Relaxed surfaces of SrN2 (I4/mmm)

Miller indices refer to the conventional cell with roughly a = 3.8 Å, c = 6.3 Å. A slab's termination, or an adsorbate's site, needn't be the most stable one. Unless it was free, the lattice is the bulk crystal's, which may come from another functional.

A (110) slab with N16 beyond the crystal's formula (40 N and 12 Sr atoms), relaxed in r2SCAN:
52
Lattice="5.4182 0 0 0 12.6065 0 0 0 26.2363" pbc="T T F"
N 4.128 0.124 6.774
N 1.425 3.03 6.773
N 1.282 6.43 6.771
N 3.99 9.334 6.772
N 4.489 0.093 7.812
N 1.783 3.06 7.813
N 0.925 6.397 7.811
N 3.631 9.363 7.812
Sr 5.41 0.001 10.445
N 2.701 0.615 10.415
N 5.413 2.536 10.415
Sr 2.699 3.149 10.446
N 5.412 3.772 10.411
N 2.716 5.681 10.41
Sr 0.011 6.305 10.446
N 2.715 6.918 10.415
N 0.008 8.839 10.414
Sr 2.718 9.452 10.446
N 0.009 10.076 10.41
N 2.701 11.984 10.41
Sr 2.709 0 13.112
N 5.418 0.632 13.111
N 2.708 2.52 13.112
Sr 5.417 3.152 13.113
N 2.708 3.783 13.113
N 0.002 5.671 13.112
Sr 2.712 6.303 13.112
N 0.003 6.935 13.111
N 2.711 8.823 13.111
Sr 0.001 9.455 13.112
N 2.711 10.086 13.112
N 0 11.975 13.112
Sr 0.01 0.001 15.782
N 2.717 0.619 15.813
N 5.413 2.534 15.813
Sr 2.7 3.152 15.783
N 5.413 3.77 15.814
N 2.716 5.686 15.814
Sr 0.011 6.304 15.782
N 2.716 6.922 15.814
N 5.412 8.837 15.813
Sr 2.701 9.456 15.782
N 5.411 10.074 15.813
N 2.718 11.989 15.813
N 0.793 -0.001 18.438
N 1.912 3.151 18.437
N 0.795 6.302 18.437
N 1.918 9.453 18.439
N 1.089 0 19.499
N 1.616 3.151 19.497
N 1.09 6.3 19.498
N 1.621 9.451 19.499

A (110) slab with N12 beyond the crystal's formula (36 N and 12 Sr atoms), relaxed in r2SCAN:
48
Lattice="6.3032 0 0 0 10.8363 0 0 0 26.2363" pbc="T T F"
N 3.169 9.115 6.698
N 0.018 10.048 6.706
N 3.115 1.544 6.757
N 3.127 1.868 7.808
N 3.165 8.897 7.778
N 0.012 10.27 7.785
N 2.537 0.088 10.434
N 3.768 0.088 10.434
N 0.621 2.804 10.411
N 5.682 2.804 10.411
N 2.529 5.506 10.391
N 3.775 5.506 10.391
N 0.62 8.209 10.422
N 5.686 8.209 10.422
Sr 0.001 0.088 10.463
Sr 3.151 2.8 10.452
Sr 0 5.502 10.472
Sr 3.153 8.213 10.458
N 0.633 0.088 13.138
N 5.671 0.088 13.138
Sr 0 2.796 13.106
N 2.52 2.795 13.112
N 3.784 2.795 13.112
N 0.633 5.506 13.098
Sr 3.152 5.505 13.082
N 5.671 5.506 13.098
Sr 0.001 8.215 13.13
N 2.52 8.214 13.125
N 3.784 8.214 13.124
Sr 3.152 0.087 13.154
Sr 0.001 0.085 15.764
N 2.529 0.089 15.846
N 3.775 0.089 15.846
N 0.619 2.792 15.814
Sr 3.152 2.796 15.779
N 5.686 2.791 15.814
Sr 0.001 5.507 15.772
N 2.537 5.507 15.802
N 3.769 5.507 15.802
N 0.622 8.223 15.825
Sr 3.152 8.219 15.785
N 5.683 8.223 15.825
N 3.151 7.292 18.429
N 3.147 3.485 18.457
N 6.299 4.861 18.452
N 3.146 3.705 19.537
N 6.297 4.641 19.532
N 3.149 6.97 19.481

A (110) slab with N4 beyond the crystal's formula (20 N and 8 Sr atoms), relaxed in r2SCAN:
28
Lattice="5.4182 0 0 0 6.3032 0 0 0 28.9454" pbc="T T F"
N 3.949 3.585 7.664
N 3.598 4.522 8.145
N 0.002 0.463 10.421
N 2.703 2.374 10.401
N 0.014 5.524 10.439
Sr 2.72 6.124 10.414
Sr 5.395 2.998 10.454
N 2.663 3.603 10.513
N 2.711 0.498 13.101
N 0.001 2.376 13.087
Sr 2.707 3.012 13.15
N 5.414 3.639 13.105
N 2.711 5.542 13.095
Sr 0.001 6.162 13.117
N 5.415 0.498 15.844
Sr 0.001 3.012 15.795
N 2.712 3.638 15.841
Sr 2.707 6.161 15.828
N 2.707 2.375 15.858
N 5.415 5.542 15.85
N 0.046 3.602 18.432
N 2.707 0.461 18.524
N 0.005 2.373 18.544
Sr 2.732 2.996 18.491
N 2.695 5.522 18.507
Sr 5.407 6.122 18.53
N 4.534 4.531 20.798
N 4.184 3.598 21.287

A (110) slab (16 N and 8 Sr atoms), relaxed in r2SCAN:
24
Lattice="5.4182 0 0 0 6.3032 0 0 0 23.5273" pbc="T T F"
N 0 0.624 7.7
N 2.709 2.527 7.698
N 2.709 3.776 7.698
N 0 5.679 7.7
Sr 2.709 0 7.789
Sr 0 3.152 7.789
Sr 0 0 10.413
N 2.709 0.632 10.399
N 0 2.52 10.399
Sr 2.709 3.152 10.413
N 0 3.784 10.399
N 2.709 5.671 10.399
Sr 2.709 0 13.114
N 0 0.632 13.128
N 2.709 2.52 13.128
Sr 0 3.152 13.114
N 2.709 3.784 13.128
N 0 5.671 13.128
Sr 0 0 15.738
Sr 2.709 3.152 15.739
N 2.709 0.624 15.828
N 0 2.527 15.829
N 0 3.776 15.829
N 2.709 5.679 15.828

A (110) slab with Sr2 beyond the crystal's formula (36 N and 20 Sr atoms, net moment 2.2 μB), relaxed in r2SCAN:
56
Lattice="5.4182 0 0 0 12.6065 0 0 0 26.2363" pbc="T T F"
N 0 0.639 7.713
N 0 5.664 7.713
N 0 6.92 7.708
N 2.709 8.833 7.712
N 2.709 10.077 7.712
N 0 11.99 7.708
Sr 0 3.152 7.802
Sr 2.709 6.403 7.758
Sr 0 9.455 7.808
Sr 2.709 12.507 7.758
Sr 0 0.002 10.406
N 2.709 0.641 10.368
N 0 2.522 10.405
N 0 3.781 10.405
N 2.709 5.662 10.368
Sr 0 6.302 10.406
N 2.709 6.928 10.382
N 0 8.822 10.41
Sr 2.709 9.455 10.441
N 0 10.087 10.41
N 2.709 11.982 10.382
Sr 2.709 3.152 10.527
N 0 0.629 13.118
N 2.709 2.518 13.118
Sr 0 3.152 13.118
N 2.709 3.785 13.118
N 0 5.674 13.118
Sr 2.709 6.31 13.118
N 0 6.931 13.118
N 2.709 8.824 13.118
Sr 0 9.455 13.118
N 2.709 10.086 13.118
N 0 11.979 13.118
Sr 2.709 12.6 13.118
Sr 2.709 3.152 15.709
Sr 0 0.002 15.83
N 0 2.522 15.831
N 0 3.781 15.831
Sr 0 6.302 15.83
N 0 8.822 15.827
Sr 2.709 9.455 15.796
N 0 10.087 15.827
N 2.709 0.641 15.868
N 2.709 5.662 15.868
N 2.709 6.928 15.854
N 2.709 11.982 15.854
Sr 0 3.152 18.434
Sr 0 9.455 18.428
N 0 0.639 18.523
N 0 5.664 18.523
Sr 2.709 6.403 18.478
N 0 6.92 18.528
N 2.709 8.833 18.525
N 2.709 10.077 18.525
N 0 11.99 18.528
Sr 2.709 12.507 18.478

A (110) slab with Sr3 beyond the crystal's formula (34 N and 20 Sr atoms, net moment 6 μB), relaxed in r2SCAN:
54
Lattice="8.3119 0 0 1.2481 8.2176 0 0 0 26.2363" pbc="T T F"
N 0.486 0.407 7.679
Sr 6.102 1.673 7.733
N 4.315 3.698 7.679
N 5.255 4.528 7.679
Sr 3.468 6.554 7.732
N 9.084 7.819 7.679
Sr 2.515 1.92 7.787
Sr 7.056 6.307 7.787
N 4.161 0.004 7.887
Sr 0.003 0.003 10.373
Sr 4.159 0.002 10.412
N 1.904 1.664 10.408
N 6.085 1.658 10.37
N 2.855 2.482 10.408
N 7.042 2.481 10.385
Sr 4.783 4.112 10.373
N 2.523 5.741 10.385
N 6.711 5.741 10.408
N 3.48 6.564 10.369
N 7.662 6.559 10.408
Sr 0.626 4.111 10.495
N 0.48 0.405 13.118
N 4.632 0.409 13.118
Sr 2.402 2.04 13.118
Sr 6.542 2.051 13.118
N 4.307 3.695 13.118
N 8.457 3.697 13.118
N 1.103 4.52 13.118
N 5.253 4.523 13.118
Sr 3.017 6.166 13.118
Sr 7.158 6.177 13.118
N 4.928 7.809 13.118
N 9.08 7.812 13.118
Sr 8.934 4.107 15.741
N 1.898 1.659 15.829
N 2.849 2.476 15.828
N 6.705 5.736 15.829
N 7.656 6.554 15.828
Sr 5.401 8.215 15.824
N 6.08 1.654 15.868
N 7.037 2.476 15.851
Sr 4.777 4.106 15.863
N 2.518 5.737 15.851
N 3.475 6.56 15.866
Sr 9.557 8.215 15.863
N 5.399 8.214 18.349
Sr 2.504 1.911 18.449
Sr 7.045 6.298 18.449
Sr 6.092 1.664 18.504
Sr 3.458 6.545 18.503
N 0.476 0.398 18.557
N 4.304 3.69 18.558
N 5.245 4.519 18.557
N 9.074 7.81 18.558
